Relaxed structures: P2/c ZnWO4(010) on F-43m GaN(110)

2 cells of ZnWO4(010) on 3 of GaN(110), with [100] along [001]; the film is strained by −2.6% and −3.7% in the plane and +3.7% along its normal. The learned potential PET-MAD placed the film on the substrate, for up to three pairs of terminations. DFT then relaxed up to 6 Å on each side of the interface, with the rest of the substrate held and the rest of the film rigid, and the same atoms of each slab alone.

The interface (36 Ga, 36 N, 64 O, 16 W and 16 Zn atoms), relaxed in r2SCAN+rVV10:
168
Lattice="0 4.4965 0 -9.5386 0 0 0 0 56" pbc="T T F"
N -9.536 3.362 7.273
N -6.356 3.362 7.273
N -3.177 3.362 7.273
Ga -7.947 2.466 7.501
Ga -4.767 2.466 7.501
Ga -1.588 2.466 7.501
Ga -9.537 0.015 8.831
Ga -6.357 0.015 8.831
Ga -3.177 0.015 8.831
N -7.947 1.116 8.871
N -4.768 1.116 8.871
N -1.588 1.116 8.871
Ga -7.948 2.258 10.483
Ga -4.768 2.258 10.483
Ga -1.589 2.258 10.483
N -6.358 3.382 10.455
N -3.179 3.382 10.455
N 0.001 3.382 10.455
Ga -6.359 0 12.049
Ga -3.179 0 12.049
Ga 0 0 12.049
N -7.949 1.124 12.049
N -4.769 1.124 12.049
N -1.59 1.124 12.049
Ga -7.949 2.248 13.638
Ga -4.769 2.248 13.638
Ga -1.59 2.248 13.638
N -6.359 3.372 13.638
N -3.179 3.372 13.638
N 0 3.372 13.638
Ga -6.359 0 15.228
Ga -3.179 0 15.228
Ga 0 0 15.228
N -7.949 1.124 15.228
N -4.769 1.124 15.228
N -1.59 1.124 15.228
Ga -7.949 2.248 16.818
Ga -4.769 2.248 16.818
Ga -1.59 2.248 16.818
N -6.359 3.372 16.818
N -3.179 3.372 16.818
N 0 3.372 16.818
Ga -6.359 0 18.408
Ga -3.179 0 18.408
Ga 0 0 18.408
N -7.949 1.124 18.408
N -4.769 1.124 18.408
N -1.59 1.124 18.408
Ga -7.938 2.244 20.009
Ga -4.778 2.24 20.013
Ga -1.585 2.262 19.963
N -9.525 3.37 19.982
N -6.354 3.378 20.017
N -3.19 3.366 19.985
Ga -3.182 0.017 21.542
N -1.587 1.117 21.498
Ga -9.523 0.012 21.556
N -7.928 1.128 21.607
N -4.778 1.135 21.63
Ga -6.359 4.485 21.626
Ga -1.561 2.268 23.078
N -9.504 3.334 23.106
N -3.182 3.361 23.142
Ga -7.95 2.216 23.246
Ga -4.776 2.281 23.245
N -6.367 3.385 23.273
Ga -3.109 0.216 24.494
N -1.527 1.108 24.514
Ga -0.072 4.494 24.618
Ga -6.32 0.124 24.804
N -8.034 1.058 24.831
N -4.695 1.157 24.857
O -5.692 3.402 26.35
O -0.533 3.373 26.32
Zn -8.672 1.891 26.69
Zn -4.202 1.889 26.745
O -2.473 0.769 26.776
O -6.889 1.132 27.078
W -1.516 4.137 27.714
W -6.301 4.197 27.888
O -3.009 3.064 28.115
O -0.048 0.761 28.194
O -7.869 3.237 28.192
O -4.704 0.683 28.305
O -5.431 3.118 29.386
O -0.676 3.145 29.352
O -2.358 0.612 29.454
O -7.165 0.667 29.578
W -8.718 4.181 29.889
W -3.886 4.179 29.882
Zn -1.535 1.946 30.719
Zn -6.296 1.958 30.793
O -9.489 0.807 31.043
O -8.007 3 31.026
O -3.199 2.954 31.007
O -4.663 0.768 31.055
O -7.061 0.797 32.501
O -2.292 0.797 32.501
O -5.588 3.006 32.503
O -0.818 3.006 32.503
Zn -8.713 1.896 32.803
Zn -3.943 1.896 32.803
W -6.327 4.148 33.661
W -1.558 4.148 33.661
O -4.814 0.669 34.135
O -0.045 0.669 34.135
O -7.84 3.128 34.129
O -3.071 3.128 34.129
O -7.199 0.669 35.32
O -2.429 0.669 35.32
O -5.455 3.127 35.322
O -0.686 3.127 35.322
W -8.712 4.147 35.794
W -3.943 4.147 35.794
Zn -6.327 1.897 36.651
Zn -1.558 1.897 36.651
O -9.445 0.795 36.955
O -4.676 0.795 36.955
O -7.972 3.005 36.951
O -3.202 3.005 36.951
O -7.061 0.797 38.403
O -2.292 0.797 38.403
O -5.588 3.006 38.404
O -0.818 3.006 38.404
Zn -8.713 1.896 38.704
Zn -3.943 1.896 38.704
W -6.327 4.148 39.562
W -1.558 4.148 39.562
O -4.814 0.669 40.036
O -0.045 0.669 40.036
O -7.84 3.128 40.031
O -3.071 3.128 40.031
O -7.199 0.669 41.222
O -2.429 0.669 41.222
O -5.455 3.127 41.224
O -0.686 3.127 41.224
W -8.712 4.147 41.695
W -3.943 4.147 41.695
Zn -6.327 1.897 42.553
Zn -1.558 1.897 42.553
O -9.445 0.795 42.857
O -4.676 0.795 42.857
O -7.972 3.005 42.853
O -3.202 3.005 42.853
O -7.073 0.805 44.296
O -2.304 0.805 44.296
O -5.579 2.998 44.296
O -0.81 2.998 44.296
Zn -8.714 1.898 44.624
Zn -3.944 1.898 44.624
W -6.327 4.148 45.434
W -1.558 4.148 45.434
O -4.834 0.668 45.94
O -0.065 0.668 45.94
O -7.823 3.134 45.936
O -3.054 3.134 45.936
O -7.244 0.679 47.098
O -2.475 0.679 47.098
O -5.412 3.119 47.098
O -0.642 3.119 47.098
W -8.712 4.146 47.658
W -3.942 4.146 47.658
Zn -6.327 1.899 48.269
Zn -1.558 1.899 48.269
O -4.828 0.741 48.756
O -0.058 0.741 48.756
O -7.823 3.057 48.755
O -3.054 3.057 48.755

The strained slab of P2/c ZnWO4(010) alone (64 O, 16 W and 16 Zn atoms), relaxed in r2SCAN+rVV10:
96
Lattice="0 4.4965 0 -9.5386 0 0 0 0 35.84" pbc="T T F"
O -7.196 0.775 6.84
O -2.427 0.775 6.84
O -5.444 3.08 6.841
O -0.674 3.08 6.841
Zn -8.704 1.928 7.319
Zn -3.935 1.928 7.319
W -6.32 4.176 7.941
W -1.551 4.176 7.941
O -4.847 0.707 8.497
O -0.078 0.707 8.497
O -7.793 3.149 8.497
O -3.024 3.149 8.497
O -7.205 0.692 9.652
O -2.436 0.692 9.652
O -5.435 3.164 9.653
O -0.666 3.164 9.653
W -8.704 4.176 10.156
W -3.935 4.176 10.156
Zn -6.32 1.927 10.967
Zn -1.551 1.927 10.967
O -9.452 0.831 11.296
O -4.683 0.831 11.296
O -7.955 3.026 11.295
O -3.186 3.026 11.295
O -7.054 0.824 12.743
O -2.285 0.824 12.743
O -5.581 3.034 12.745
O -0.812 3.034 12.745
Zn -8.706 1.924 13.045
Zn -3.937 1.924 13.045
W -6.321 4.175 13.903
W -1.552 4.175 13.903
O -4.807 0.697 14.377
O -0.038 0.697 14.377
O -7.834 3.156 14.372
O -3.064 3.156 14.372
O -7.192 0.696 15.562
O -2.423 0.696 15.562
O -5.448 3.155 15.565
O -0.679 3.155 15.565
W -8.706 4.175 16.036
W -3.936 4.175 16.036
Zn -6.32 1.925 16.893
Zn -1.551 1.925 16.893
O -9.438 0.823 17.198
O -4.669 0.823 17.198
O -7.965 3.033 17.193
O -3.196 3.033 17.193
O -7.054 0.824 18.645
O -2.285 0.824 18.645
O -5.581 3.034 18.647
O -0.812 3.034 18.647
Zn -8.706 1.924 18.947
Zn -3.937 1.924 18.947
W -6.321 4.175 19.805
W -1.552 4.175 19.805
O -4.807 0.697 20.279
O -0.038 0.697 20.279
O -7.834 3.156 20.273
O -3.064 3.156 20.273
O -7.192 0.696 21.464
O -2.423 0.696 21.464
O -5.448 3.155 21.466
O -0.679 3.155 21.466
W -8.706 4.175 21.938
W -3.936 4.175 21.938
Zn -6.32 1.925 22.795
Zn -1.551 1.925 22.795
O -9.438 0.823 23.099
O -4.669 0.823 23.099
O -7.965 3.033 23.095
O -3.196 3.033 23.095
O -7.066 0.832 24.538
O -2.297 0.832 24.538
O -5.572 3.026 24.538
O -0.803 3.026 24.538
Zn -8.707 1.925 24.866
Zn -3.938 1.925 24.866
W -6.32 4.176 25.676
W -1.551 4.176 25.676
O -4.827 0.695 26.182
O -0.058 0.695 26.182
O -7.816 3.161 26.178
O -3.047 3.161 26.178
O -7.237 0.707 27.34
O -2.468 0.707 27.34
O -5.405 3.147 27.34
O -0.636 3.147 27.34
W -8.705 4.174 27.901
W -3.935 4.174 27.901
Zn -6.32 1.927 28.511
Zn -1.551 1.927 28.511
O -4.821 0.769 28.998
O -0.051 0.769 28.998
O -7.817 3.085 28.997
O -3.047 3.085 28.997
